Relaxed point defects in PbIn2Te4 (R-3m)

Each is one defect in a periodic cell, named by the atoms that it adds and removes. Nearby atoms may have rearranged, and its site needn't be the most stable one. Unless it was free, the lattice is the bulk crystal's, which may come from another functional.

One Te vacancy (In14Pb7Te27, charge +2), relaxed in r2SCAN+rVV10:
48
Lattice="-11.1457 3.861 0 -2.2291 11.583 0 0 -5.148 -15.0561" pbc="T T T"
Pb -2.189 -1.185 -14.58
Pb -4.179 2.468 -14.558
Pb -11.435 6.275 -14.542
Te -8.983 7.529 -13.356
Te -9.038 0.049 -13.265
Te -6.451 3.96 -13.336
Te -4.588 7.713 -13.243
Te -4.694 -0.17 -13.053
Te -10.872 3.699 -13.017
Te -2.185 4.184 -12.905
In -8.83 0.023 -10.569
In -6.679 3.825 -10.611
In -8.998 7.659 -10.627
In -4.594 7.808 -10.512
In -4.506 -0.035 -10.347
In -11.156 3.838 -10.325
In -2.277 3.701 -10.236
Te -6.773 6.396 -9.31
Te -2.274 6.479 -9.257
Te -8.849 2.566 -9.215
Te -8.985 10.17 -9.227
Te -2.267 -1.281 -9.113
Te -4.596 2.537 -9.106
Te -11.092 6.418 -9.104
In -2.181 6.514 -6.222
Te -10.873 11.744 -6.018
Te -2.199 3.7 -5.943
Te -4.631 7.847 -5.943
Te -11.091 3.928 -5.822
Te -6.663 3.915 -5.787
Te -8.835 7.749 -5.788
Te -4.423 0.045 -5.743
In -8.906 2.639 -4.533
In -4.468 2.637 -4.491
In -6.666 6.446 -4.453
In -11.066 6.499 -4.52
In -8.879 10.305 -4.499
In -4.379 10.373 -4.537
Te -4.476 10.024 -1.854
Te -11.322 13.87 -1.853
Te -4.316 2.827 -1.797
Te -6.326 6.409 -1.768
Te -11.177 6.613 -1.81
Te -9.203 10.382 -1.81
Pb -6.715 11.64 -0.421
Pb -0.079 0.086 -0.273
Pb -6.932 3.742 -0.152
Pb -8.641 7.706 -0.208

One Te vacancy (In14Pb7Te27, charge -2), relaxed in r2SCAN+rVV10:
48
Lattice="-11.1457 3.861 0 -2.2291 11.583 0 0 -5.148 -15.0561" pbc="T T T"
Pb -4.42 2.597 -14.862
Pb -11.185 6.417 -14.857
Pb -13.31 10.122 -14.862
Te -4.455 -0.114 -13.279
Te -11.157 3.767 -13.188
Te -6.801 3.83 -13.227
Te -4.486 7.563 -13.226
Te -8.842 7.724 -13.214
Te -8.961 -0.028 -13.091
Te -2.2 3.745 -13.008
In -4.668 0.13 -10.555
In -6.655 3.923 -10.482
In -8.742 7.801 -10.465
In -3.888 7.927 -10.518
In -11.134 3.936 -10.438
In -12.026 11.395 -10.411
In -1.932 4.476 -10.197
Te -6.354 6.572 -9.365
Te -9.206 10.41 -9.372
Te -2.375 -1.102 -9.301
Te -8.929 2.53 -9.312
Te -4.379 2.686 -9.338
Te -10.908 6.447 -9.211
Te -4.461 0.014 -5.871
Te -11.155 3.862 -5.911
Te -6.682 3.878 -5.908
Te -2.234 3.913 -5.854
Te -8.87 7.732 -5.886
Te -11.167 11.54 -5.885
Te -4.416 7.713 -5.847
In -8.926 2.578 -4.622
In -4.473 2.599 -4.589
In -6.677 6.43 -4.562
In -11.132 6.462 -4.626
In -8.908 10.302 -4.571
In -4.455 10.313 -4.573
In -2.218 6.471 -4.466
Te -8.916 2.442 -1.928
Te -4.537 2.614 -1.875
Te -11.134 6.218 -1.928
Te -6.602 6.488 -1.855
Te -9.018 10.222 -1.863
Te -4.414 10.259 -1.879
Te -2.226 6.375 -1.773
Pb -8.982 7.587 -0.059
Pb -6.71 11.514 -0.132
Pb -2.158 3.682 -0.031
Pb -6.812 3.872 -0.015

One Pb vacancy (In14Pb6Te28, charge -2), relaxed in r2SCAN+rVV10:
48
Lattice="-11.1457 3.861 0 -2.2291 11.583 0 0 -5.148 -15.0561" pbc="T T T"
Pb -2.31 -1.405 -15.021
Pb -6.821 -1.211 -14.967
Pb -4.373 2.674 -14.978
Te -9.247 -0.144 -13.359
Te -2.139 4.142 -13.386
Te -4.183 7.515 -13.403
Te -11.206 3.874 -13.268
Te -6.762 3.815 -13.189
Te -8.77 7.735 -13.203
Te -4.482 0.033 -13.125
In -8.912 0.032 -10.686
In -2.242 3.828 -10.703
In -4.514 7.727 -10.729
In -11.142 3.837 -10.573
In -6.677 3.88 -10.492
In -8.956 7.74 -10.509
In -4.463 0.002 -10.433
Te -2.262 6.441 -9.396
Te -2.21 -1.342 -9.264
Te -8.93 2.56 -9.26
Te -11.202 6.425 -9.288
Te -4.418 2.628 -9.216
Te -6.682 6.492 -9.249
Te -8.998 10.333 -9.227
Te -4.369 -0.039 -5.837
Te -6.685 3.803 -5.811
Te -2.164 3.869 -5.772
Te -8.949 7.665 -5.845
Te -4.44 7.735 -5.801
Te -11.158 11.638 -5.8
Te -11.108 3.853 -5.666
In -4.411 2.554 -4.552
In -6.692 6.414 -4.566
In -8.906 10.292 -4.631
In -2.226 6.459 -4.492
In -11.125 6.465 -4.357
In -4.457 10.263 -4.375
In -8.855 2.568 -4.333
Te -4.601 2.558 -1.859
Te -6.604 6.48 -1.867
Te -8.889 10.261 -1.939
Te -2.164 6.42 -1.795
Te -9.189 2.78 -1.658
Te -11.224 6.156 -1.674
Te -4.123 10.441 -1.701
Pb -8.992 7.624 -0.08
Pb -6.552 11.505 -0.095
Pb -11.062 11.7 -0.041

One Pb vacancy (In14Pb6Te28, charge -1, atomic moments summing to 0.6 μB), loosely relaxed in r2SCAN+rVV10:
48
Lattice="-11.1457 3.861 0 -2.2291 11.583 0 0 -5.148 -15.0561" pbc="T T T"
Pb -2.437 -1.433 -15.002
Pb -4.121 2.732 -15.024
Pb -6.513 6.334 -15.031
Te -9.253 -0.211 -13.35
Te -6.745 3.663 -13.357
Te -1.986 4.255 -13.356
Te -4.189 7.543 -13.358
Te -11.357 3.97 -13.262
Te -4.589 0.077 -13.22
Te -8.683 7.781 -13.215
In -8.904 0.001 -10.661
In -6.658 3.884 -10.654
In -2.197 3.865 -10.667
In -4.483 7.727 -10.679
In -11.132 3.835 -10.566
In -4.431 -0.004 -10.526
In -8.929 7.721 -10.527
Te -2.218 -1.325 -9.275
Te -8.875 2.57 -9.341
Te -4.426 2.628 -9.326
Te -11.166 6.427 -9.283
Te -6.662 6.433 -9.305
Te -2.236 6.452 -9.324
Te -8.941 10.326 -9.274
Te -4.429 -0.027 -5.791
Te -6.706 3.864 -5.753
Te -2.205 3.871 -5.776
Te -11.152 11.621 -5.785
Te -11.134 3.844 -5.736
Te -8.942 7.669 -5.738
Te -4.495 7.726 -5.72
In -4.439 2.576 -4.532
In -2.238 6.463 -4.493
In -8.938 10.301 -4.537
In -8.887 2.57 -4.38
In -11.171 6.433 -4.396
In -6.712 6.414 -4.407
In -4.468 10.297 -4.403
Te -4.683 2.51 -1.844
Te -2.014 6.324 -1.798
Te -8.777 10.211 -1.844
Te -9.182 2.749 -1.701
Te -11.378 6.038 -1.708
Te -6.624 6.629 -1.703
Te -4.113 10.502 -1.714
Pb -10.927 11.723 -0.062
Pb -6.854 3.957 -0.032
Pb -9.248 7.562 -0.035

One In vacancy (In13Pb7Te28, charge -3), relaxed in r2SCAN+rVV10:
48
Lattice="-11.1457 3.861 0 -2.2291 11.583 0 0 -5.148 -15.0561" pbc="T T T"
Pb -6.632 -1.399 -15.008
Pb -8.846 2.631 -14.955
Pb -2.374 6.463 -14.951
Pb -6.701 6.423 -14.794
Te -8.921 -0.039 -13.182
Te -4.467 0.04 -13.201
Te -6.462 3.753 -13.164
Te -2.232 3.828 -13.204
Te -11.186 3.865 -13.242
Te -9.128 7.571 -13.194
Te -2.284 -3.616 -13.142
In -8.949 -0.031 -10.472
In -4.472 -0.023 -10.506
In -6.75 3.845 -10.476
In -2.273 3.822 -10.507
In -11.198 3.852 -10.545
In -8.93 7.71 -10.502
In -4.474 7.668 -10.45
Te -2.254 -1.297 -9.183
Te -8.993 2.563 -9.204
Te -4.508 2.559 -9.175
Te -11.179 6.415 -9.198
Te -6.735 6.416 -9.164
Te -2.25 6.394 -9.163
Te -8.943 10.274 -9.193
Te -11.038 11.626 -5.857
Te -4.396 0.002 -5.767
Te -11.073 3.86 -5.738
Te -6.645 3.916 -5.746
Te -2.179 3.957 -5.742
Te -8.902 7.73 -5.741
Te -4.311 7.687 -5.735
In -4.335 2.639 -4.603
In -6.55 6.552 -4.569
In -4.408 10.206 -4.581
In -8.942 10.371 -4.571
In -8.846 2.49 -4.548
In -11.219 6.488 -4.541
Te -2.24 6.427 -2.259
Te -4.451 2.46 -1.859
Te -8.99 2.66 -1.815
Te -6.722 6.364 -1.831
Te -11.083 6.462 -1.799
Te -8.852 10.327 -1.826
Te -4.546 10.332 -1.837
Pb -4.276 7.615 -0.362
Pb -11.341 11.481 -0.362
Pb -2.263 4.066 -0.334

One In vacancy (In13Pb7Te28, charge -2, atomic moments summing to 0.6 μB), relaxed in r2SCAN+rVV10:
48
Lattice="-11.1457 3.861 0 -2.2291 11.583 0 0 -5.148 -15.0561" pbc="T T T"
Pb -6.609 -1.368 -14.929
Pb -8.908 2.631 -14.87
Pb -2.354 6.41 -14.896
Pb -6.73 6.422 -14.798
Te -2.288 -3.634 -13.201
Te -8.923 -0.039 -13.151
Te -4.411 0.016 -13.203
Te -6.489 3.761 -13.166
Te -2.261 3.787 -13.2
Te -11.227 3.91 -13.225
Te -9.161 7.568 -13.214
In -4.482 -0.026 -10.503
In -11.197 3.845 -10.524
In -6.724 3.834 -10.466
In -2.265 3.82 -10.497
In -8.957 7.693 -10.515
In -4.486 7.694 -10.498
In -8.951 -0.025 -10.438
Te -2.266 -1.312 -9.183
Te -4.498 2.549 -9.167
Te -8.977 2.576 -9.19
Te -11.181 6.416 -9.183
Te -6.728 6.432 -9.202
Te -2.286 6.408 -9.187
Te -8.945 10.256 -9.197
Te -4.374 0.001 -5.759
Te -2.146 3.957 -5.777
Te -11.06 11.604 -5.834
Te -11.047 3.857 -5.731
Te -6.607 3.928 -5.75
Te -8.867 7.748 -5.736
Te -4.248 7.673 -5.661
In -8.808 2.484 -4.565
In -4.296 2.65 -4.616
In -11.192 6.496 -4.559
In -6.537 6.56 -4.56
In -4.388 10.225 -4.566
In -8.933 10.39 -4.572
Te -2.295 6.448 -2.326
Te -4.446 2.481 -1.853
Te -8.941 2.678 -1.814
Te -11.077 6.398 -1.805
Te -6.776 6.38 -1.818
Te -8.901 10.318 -1.813
Te -4.551 10.336 -1.812
Pb -11.381 11.51 -0.46
Pb -2.224 4.049 -0.418
Pb -4.349 7.608 -0.392

One interstitial Te atom (In14Pb7Te29, charge -2), loosely relaxed in r2SCAN+rVV10:
50
Lattice="-11.1457 3.861 0 -2.2291 11.583 0 0 -5.148 -15.0561" pbc="T T T"
Pb -4.668 2.376 -15.011
Pb -7.08 -1.289 -14.764
Te -11.219 3.82 -13.413
Te -4.678 7.524 -13.317
Te -2.411 3.777 -13.231
Te -4.68 -0.169 -13.141
Te -9.299 0.102 -13.143
Te -6.817 3.785 -13.131
Te -9.092 7.635 -13.098
In -9.296 4.896 -11.547
Te -1.191 -0.814 -10.862
In -4.311 7.978 -10.566
In -1.897 3.955 -10.54
In -4.078 -0.029 -10.403
In -8.916 0.213 -10.428
In -6.283 3.748 -10.377
In -8.7 8.083 -10.339
Te -6.519 6.442 -9.392
Te -10.871 6.517 -9.364
Te -8.749 2.799 -9.328
Te -2.222 6.521 -9.26
Te -4.038 2.555 -9.178
Te -8.906 10.645 -9.201
Te -2.849 -1.685 -8.424
Te -8.953 7.619 -5.963
Te -11.214 11.506 -5.963
Te -11.232 3.768 -5.909
Te -6.697 3.758 -5.943
Te -4.512 0.005 -5.773
Te -2.295 3.765 -5.786
Te -4.458 7.622 -5.835
In -8.962 2.506 -4.671
In -9.001 10.197 -4.704
In -11.16 6.341 -4.615
In -6.729 6.328 -4.627
In -4.516 10.211 -4.566
In -4.554 2.535 -4.45
In -2.228 6.368 -4.546
Te -9.019 2.563 -1.954
Te -9.129 10.273 -2.005
Te -6.811 6.232 -1.892
Te -11.27 6.417 -1.893
Te -2.397 6.381 -1.83
Te -4.667 10.159 -1.848
Te -4.783 2.618 -1.746
Pb -8.953 7.682 -0.194
Pb -6.924 11.514 -0.064
Pb -2.422 11.488 -0.088
Pb -11.361 11.603 -0.107
Pb -2.469 3.704 -0.001

One interstitial Pb atom (In14Pb8Te28, charge +4), relaxed in r2SCAN+rVV10:
50
Lattice="-11.1457 3.861 0 -2.2291 11.583 0 0 -5.148 -15.0561" pbc="T T T"
Pb -8.611 2.883 -14.793
Pb -2.485 6.505 -14.821
Pb -10.805 6.594 -14.817
Te -11.288 3.774 -13.408
Te -2.095 3.786 -13.352
Te -9.145 0.173 -13.255
Te -8.605 8.076 -13.049
Pb -3.618 -1.988 -12.891
Te -4.982 0.766 -12.943
Te -5.871 3.752 -12.818
Te -5.05 6.629 -12.842
In -11.147 3.794 -10.689
In -2.285 3.754 -10.61
In -8.998 -0.089 -10.535
In -8.997 7.677 -10.358
In -4.767 0.154 -10.223
In -6.769 3.769 -10.157
In -4.575 7.336 -10.165
Te -2.382 -1.404 -9.628
Te -11.254 6.297 -9.311
Te -9.102 2.456 -9.226
Te -2.195 6.259 -9.174
Te -9.117 10.251 -9.081
Te -4.405 2.647 -8.96
Te -6.907 6.328 -8.923
Te -4.414 -0.04 -6.006
Te -11.035 3.888 -5.859
Te -8.932 7.69 -5.94
Te -4.398 7.666 -5.925
Te -11.125 11.685 -5.858
Te -6.727 3.798 -5.844
Te -2.124 3.822 -5.806
In -4.436 2.526 -4.754
In -8.88 10.288 -4.771
In -4.402 10.29 -4.809
In -6.683 6.431 -4.71
In -2.162 6.434 -4.669
In -11.07 6.422 -4.521
In -8.903 2.593 -4.424
Te -9.1 10.215 -2.053
Te -4.415 10.409 -2.07
Te -4.655 2.652 -2.025
Te -6.758 6.516 -1.97
Te -1.882 6.487 -1.913
Te -10.774 6.446 -1.777
Te -11.438 14.19 -1.689
Pb -2.102 3.761 -0.69
Pb -6.842 11.524 -0.669
Pb -4.288 7.729 -0.613
Pb -6.973 4.036 -0.107

One interstitial Pb atom (In14Pb8Te28, charge +2), relaxed in r2SCAN+rVV10:
50
Lattice="-11.1457 3.861 0 -2.2291 11.583 0 0 -5.148 -15.0561" pbc="T T T"
Pb -8.887 2.602 -14.56
Te -2.214 3.766 -13.271
Te -8.947 -0.096 -13.155
Te -4.324 0.173 -13.151
Te -4.404 7.511 -13.198
Te -11.229 3.902 -13.139
Te -6.593 4.009 -13.13
Te -9.214 7.742 -13.13
Pb -6.735 8.977 -12.093
In -2.254 3.839 -10.575
In -8.885 -0.018 -10.44
In -4.467 0.181 -10.358
In -11.177 3.805 -10.425
In -6.747 3.862 -10.428
In -4.303 7.606 -10.397
In -9.107 7.599 -10.33
Te -2.266 -1.333 -9.196
Te -8.949 2.549 -9.165
Te -6.705 6.445 -9.189
Te -8.907 10.294 -9.179
Te -4.482 2.702 -9.118
Te -2.141 6.344 -9.138
Te -11.311 6.36 -9.104
Te -4.419 0.024 -5.884
Te -6.656 3.896 -5.878
Te -8.886 7.731 -5.859
Te -11.125 3.904 -5.823
Te -2.172 3.881 -5.827
Te -4.412 7.73 -5.831
Te -11.118 11.62 -5.844
In -8.888 2.629 -4.612
In -4.436 2.602 -4.633
In -6.654 6.451 -4.567
In -2.179 6.464 -4.586
In -8.876 10.335 -4.618
In -4.439 10.317 -4.61
In -11.114 6.482 -4.524
Te -8.771 2.513 -1.885
Te -4.45 2.638 -1.905
Te -2.359 6.357 -1.866
Te -6.849 6.56 -1.853
Te -8.958 10.054 -1.909
Te -4.542 10.428 -1.879
Te -10.905 6.432 -1.811
Pb -11.197 11.441 -0.261
Pb -2.059 3.698 -0.153
Pb -4.55 7.84 -0.171
Pb -6.935 11.605 -0.23
Pb -13.276 15.33 -0.178
Pb -6.637 4.045 -0.128

One interstitial Pb atom (In14Pb8Te28, charge +3, atomic moments summing to 0.6 μB), relaxed in r2SCAN+rVV10:
50
Lattice="-11.1457 3.861 0 -2.2291 11.583 0 0 -5.148 -15.0561" pbc="T T T"
Pb -8.658 2.864 -14.878
Pb -2.457 6.443 -14.822
Pb -10.815 6.593 -14.814
Te -11.283 3.784 -13.405
Te -2.097 3.747 -13.312
Te -9.174 0.182 -13.246
Te -8.603 8.057 -13.039
Te -5.025 0.774 -12.947
Te -5.922 3.777 -12.903
Pb -3.62 -1.985 -12.82
Te -5.013 6.64 -12.843
In -11.175 3.764 -10.678
In -2.249 3.739 -10.565
In -8.959 -0.093 -10.525
In -8.977 7.714 -10.334
In -4.748 0.284 -10.168
In -6.803 3.846 -10.239
In -4.432 7.29 -10.131
Te -2.438 -1.426 -9.734
Te -9.081 2.473 -9.255
Te -11.224 6.255 -9.303
Te -2.043 6.186 -9.106
Te -9.096 10.271 -9.065
Te -4.465 2.829 -8.939
Te -6.884 6.356 -8.948
Te -4.432 -0.049 -6.037
Te -6.754 3.777 -5.86
Te -11.06 3.864 -5.87
Te -8.953 7.664 -5.945
Te -4.414 7.65 -5.936
Te -11.152 11.659 -5.877
Te -2.146 3.797 -5.801
In -8.899 10.268 -4.794
In -4.434 10.276 -4.812
In -4.468 2.505 -4.75
In -6.699 6.407 -4.718
In -2.183 6.411 -4.667
In -11.089 6.393 -4.517
In -8.929 2.563 -4.432
Te -9.096 10.256 -2.075
Te -4.426 10.442 -2.076
Te -4.665 2.676 -2.02
Te -6.724 6.52 -1.979
Te -1.876 6.474 -1.913
Te -10.781 6.406 -1.774
Te -9.149 2.607 -1.695
Pb -2.108 3.753 -0.66
Pb -4.273 7.743 -0.604
Pb -6.844 11.559 -0.64
Pb -6.947 4.07 -0.028

One interstitial In atom (In15Pb7Te28, charge +3), relaxed in r2SCAN+rVV10:
50
Lattice="-11.1457 3.861 0 -2.2291 11.583 0 0 -5.148 -15.0561" pbc="T T T"
Pb -6.609 -1.54 -14.897
Pb -11.127 -1.111 -14.782
Pb -11.382 6.583 -14.831
Te -6.599 3.796 -13.317
Te -8.745 0.057 -13.204
Te -8.858 7.398 -13.208
Te -2.492 3.987 -13.12
Te -11.039 3.922 -12.957
Te -4.621 0.182 -12.938
Te -4.672 7.578 -12.93
In -2.296 -1.263 -12.641
In -6.715 3.847 -10.59
In -8.977 -0.02 -10.497
In -8.96 7.738 -10.51
In -2.252 3.839 -10.415
In -4.68 0.115 -10.174
In -10.993 3.928 -10.202
In -4.548 7.521 -10.172
Te -2.276 -1.277 -9.34
Te -8.817 2.51 -9.141
Te -4.541 2.713 -9.082
Te -6.875 6.329 -9.118
Te -2.201 6.415 -9.1
Te -11.161 6.521 -9.098
Te -9.07 10.232 -9.107
Te -2.176 3.846 -5.971
Te -4.414 -0.044 -5.865
Te -11.034 3.799 -5.85
Te -4.481 7.727 -5.897
Te -6.721 3.883 -5.769
Te -8.805 7.772 -5.827
Te -11.009 11.669 -5.817
In -4.414 2.588 -4.751
In -11.088 6.443 -4.752
In -2.173 6.459 -4.827
In -4.399 10.301 -4.622
In -6.637 6.46 -4.499
In -8.857 10.307 -4.51
In -8.875 2.58 -4.383
Te -2.125 6.525 -2.092
Te -4.473 2.527 -2.015
Te -11.052 6.358 -2.014
Te -4.223 10.25 -1.896
Te -6.778 6.282 -1.778
Te -9.066 10.478 -1.797
Te -8.984 2.674 -1.639
Pb -2.167 3.89 -0.813
Pb -4.459 7.633 -0.285
Pb -6.578 11.443 -0.318
Pb -8.906 7.825 -0.128

One interstitial In atom (In15Pb7Te28, charge +1), relaxed in r2SCAN+rVV10:
50
Lattice="-11.1457 3.861 0 -2.2291 11.583 0 0 -5.148 -15.0561" pbc="T T T"
Pb -11.391 6.344 -15.002
Pb -8.975 2.666 -14.568
Te -2.464 3.785 -13.182
Te -9.179 7.694 -13.245
Te -9.01 -0.058 -13.122
Te -4.368 0.138 -13.072
Te -11.34 3.826 -13.072
Te -6.639 3.941 -13.091
Te -4.456 7.536 -13.099
In -4.509 -2.589 -12.284
In -2.061 3.912 -10.499
In -8.828 0.064 -10.411
In -11.061 3.946 -10.361
In -6.594 3.876 -10.369
In -8.565 7.904 -10.367
In -4.41 0.16 -10.282
In -4.295 7.667 -10.314
Te -2.175 -1.265 -9.162
Te -10.938 6.577 -9.24
Te -8.863 2.616 -9.135
Te -4.318 2.719 -9.087
Te -2.061 6.432 -9.106
Te -6.498 6.369 -9.001
Te -8.885 10.506 -9.024
Te -4.456 -0.044 -5.822
Te -6.694 3.818 -5.821
Te -2.195 3.794 -5.821
Te -11.131 3.861 -5.816
Te -8.914 7.701 -5.817
Te -4.442 7.678 -5.82
Te -11.15 11.556 -5.776
In -4.457 2.539 -4.593
In -6.677 6.401 -4.56
In -2.228 6.373 -4.575
In -4.442 10.264 -4.594
In -8.937 2.564 -4.532
In -11.131 6.423 -4.51
In -8.908 10.273 -4.513
Te -4.529 2.586 -1.866
Te -2.394 6.361 -1.859
Te -7 6.518 -1.858
Te -4.53 10.35 -1.863
Te -8.804 2.472 -1.81
Te -10.985 6.397 -1.795
Te -9.118 10.183 -1.808
Pb -4.696 7.724 -0.265
Pb -2.152 3.689 -0.214
Pb -6.953 11.55 -0.154
Pb -13.303 15.289 -0.133
Pb -6.724 3.996 -0.004

One interstitial In atom (In15Pb7Te28, charge +2, atomic moments summing to 0.5 μB), relaxed in r2SCAN+rVV10:
50
Lattice="-11.1457 3.861 0 -2.2291 11.583 0 0 -5.148 -15.0561" pbc="T T T"
Pb -6.616 -1.459 -14.905
Pb -11.318 6.536 -14.859
Pb -11.107 -1.189 -14.819
Te -6.611 3.826 -13.317
Te -8.786 0.058 -13.191
Te -8.869 7.485 -13.194
Te -2.434 3.923 -13.13
Te -11.054 3.898 -12.964
Te -4.631 0.191 -12.946
Te -4.621 7.569 -12.95
In -2.323 -1.272 -12.522
In -6.669 3.918 -10.591
In -8.921 0.004 -10.469
In -8.884 7.799 -10.485
In -2.176 3.859 -10.416
In -10.919 3.96 -10.2
In -4.468 7.505 -10.166
In -4.67 0.209 -10.147
Te -2.244 -1.258 -9.415
Te -8.747 2.543 -9.14
Te -4.507 2.824 -9.069
Te -6.835 6.365 -9.092
Te -2.121 6.402 -9.075
Te -11.086 6.545 -9.095
Te -9.044 10.269 -9.056
Te -2.232 3.814 -5.969
Te -4.466 -0.07 -5.893
Te -11.11 3.765 -5.879
Te -8.874 7.727 -5.854
Te -4.525 7.697 -5.911
Te -6.775 3.845 -5.794
Te -11.088 11.62 -5.839
In -4.478 2.548 -4.751
In -2.242 6.417 -4.802
In -11.153 6.396 -4.749
In -4.469 10.267 -4.624
In -6.702 6.421 -4.534
In -8.921 10.269 -4.547
In -8.95 2.541 -4.419
Te -2.121 6.516 -2.066
Te -4.487 2.553 -2.013
Te -11.029 6.326 -2.01
Te -4.273 10.289 -1.898
Te -6.756 6.325 -1.802
Te -9.032 10.442 -1.824
Te -8.94 2.632 -1.673
Pb -2.15 3.862 -0.774
Pb -4.445 7.663 -0.275
Pb -6.613 11.498 -0.266
Pb -8.908 7.807 -0.112

Te in place of one Pb atom (In14Pb6Te29, charge +2), relaxed in r2SCAN+rVV10:
49
Lattice="-11.1457 3.861 0 -2.2291 11.583 0 0 -5.148 -15.0561" pbc="T T T"
Pb -6.706 6.236 -15.03
Pb -9.019 2.762 -14.881
Pb -10.953 6.519 -14.763
Te -9.042 0.001 -13.289
Te -2.269 3.946 -13.289
Te -4.412 7.668 -13.333
Te -4.467 -0.031 -13.198
Te -6.547 3.672 -13.214
Te -11.423 3.86 -13.204
Te -8.67 7.883 -13.175
In -4.462 7.672 -10.565
In -8.976 -0.054 -10.519
In -4.491 -0.021 -10.483
In -11.186 3.824 -10.501
In -6.721 3.847 -10.511
In -2.262 3.868 -10.525
In -8.934 7.697 -10.48
Te -2.272 -1.353 -9.25
Te -8.957 2.539 -9.274
Te -11.187 6.424 -9.271
Te -4.471 2.576 -9.24
Te -6.687 6.422 -9.246
Te -2.275 6.418 -9.232
Te -8.981 10.296 -9.231
Te -4.401 -0.013 -5.839
Te -11.102 3.874 -5.835
Te -6.692 3.858 -5.825
Te -2.182 3.866 -5.796
Te -8.914 7.71 -5.819
Te -4.412 7.741 -5.799
Te -11.111 11.638 -5.817
In -4.439 2.589 -4.598
In -6.658 6.438 -4.572
In -8.887 10.31 -4.583
In -4.403 10.335 -4.557
In -8.917 2.61 -4.503
In -11.121 6.413 -4.526
In -2.192 6.46 -4.548
Te -4.661 2.42 -1.898
Te -6.798 6.627 -1.864
Te -8.978 10.333 -1.869
Te -11.121 6.379 -1.757
Te -1.914 6.422 -1.849
Te -4.327 10.286 -1.789
Te -9.002 2.602 -1.738
Pb -2.433 3.803 -0.221
Pb -4.314 7.53 -0.195
Pb -6.694 4.031 -0.107
Te -0.008 0.023 -0.005

Te in place of one In atom (In13Pb7Te29, charge +1), loosely relaxed in r2SCAN+rVV10:
49
Lattice="-11.1457 3.861 0 -2.2291 11.583 0 0 -5.148 -15.0561" pbc="T T T"
Pb -11.278 6.318 -14.728
Pb -2.158 -1.26 -14.615
Pb -4.531 2.635 -14.571
Te -8.927 0.015 -13.289
Te -8.892 7.597 -13.332
Te -4.569 7.623 -13.271
Te -6.802 4.052 -13.228
Te -4.604 -0.091 -13.1
Te -10.916 3.729 -13.054
Te -2.218 4.043 -13.085
In -8.956 0 -10.576
In -8.968 7.704 -10.604
In -6.72 3.855 -10.513
In -4.487 7.723 -10.55
In -4.5 -0.011 -10.377
In -2.261 3.866 -10.371
In -11.177 3.865 -10.347
Te -6.741 6.462 -9.273
Te -9.006 10.244 -9.251
Te -2.278 -1.323 -9.171
Te -8.905 2.545 -9.194
Te -4.52 2.589 -9.177
Te -11.145 6.475 -9.17
Te -2.273 6.497 -9.217
Te -10.876 11.719 -6.065
Te -2.157 3.682 -5.975
Te -4.48 7.782 -5.927
Te -4.418 0.021 -5.831
Te -11.046 3.82 -5.846
Te -6.613 3.925 -5.823
Te -8.881 7.714 -5.837
In -8.802 2.559 -4.587
In -4.401 2.594 -4.582
In -11.104 6.389 -4.591
In -6.661 6.494 -4.554
In -8.898 10.317 -4.623
In -4.416 10.335 -4.612
Te -2.17 6.461 -4.389
Te -4.301 2.76 -1.864
Te -11.243 6.564 -1.874
Te -4.414 10.103 -1.901
Te -9.112 10.346 -1.905
Te -11.211 13.956 -1.872
Te -6.451 6.411 -1.84
Te -2.483 6.406 -1.788
Pb -6.676 11.616 -0.463
Pb -8.768 7.664 -0.268
Pb -11.148 3.95 -0.215
Pb -6.805 3.747 -0.135

Pb in place of one Te atom (In14Pb8Te27, charge -2), relaxed in r2SCAN+rVV10:
49
Lattice="-11.1457 3.861 0 -2.2291 11.583 0 0 -5.148 -15.0561" pbc="T T T"
Pb -6.779 -1.293 -15.051
Pb -8.92 2.534 -15.049
Pb -2.233 6.441 -14.729
Te -4.456 -0.012 -13.337
Te -2.202 3.751 -13.186
Te -11.136 3.857 -13.248
Te -6.694 3.887 -13.248
Te -8.935 7.718 -13.234
Te -4.552 7.758 -13.158
Te -8.862 0.047 -13.099
In -4.497 -0.028 -10.614
In -11.169 3.831 -10.512
In -6.738 3.857 -10.512
In -9.005 7.678 -10.498
In -2.317 4.13 -10.436
In -4.274 7.578 -10.392
In -9.19 -0.208 -10.334
Te -2.298 -1.251 -9.323
Te -4.543 2.508 -9.333
Te -8.936 2.571 -9.295
Te -11.249 6.399 -9.304
Te -6.781 6.43 -9.288
Te -8.887 10.268 -9.306
Pb -2.333 6.39 -8.63
Te -4.399 0.037 -5.896
Te -11.093 3.885 -5.892
Te -6.635 3.893 -5.886
Te -8.865 7.745 -5.902
Te -11.073 11.625 -5.867
Te -2.159 3.861 -5.838
Te -4.417 7.78 -5.841
In -8.865 2.624 -4.566
In -4.43 2.602 -4.582
In -11.066 6.45 -4.557
In -6.658 6.468 -4.585
In -2.172 6.474 -4.587
In -8.85 10.322 -4.607
In -4.416 10.371 -4.548
Te -9.028 2.597 -1.876
Te -4.497 2.623 -1.882
Te -11.096 6.324 -1.866
Te -6.66 6.439 -1.885
Te -2.238 6.41 -1.892
Te -8.891 10.252 -1.905
Te -4.381 10.398 -1.85
Pb -11.124 11.585 -0.062
Pb -2.174 3.808 -0.041
Pb -4.453 7.792 -0.027
Pb -6.684 11.605 -0.041
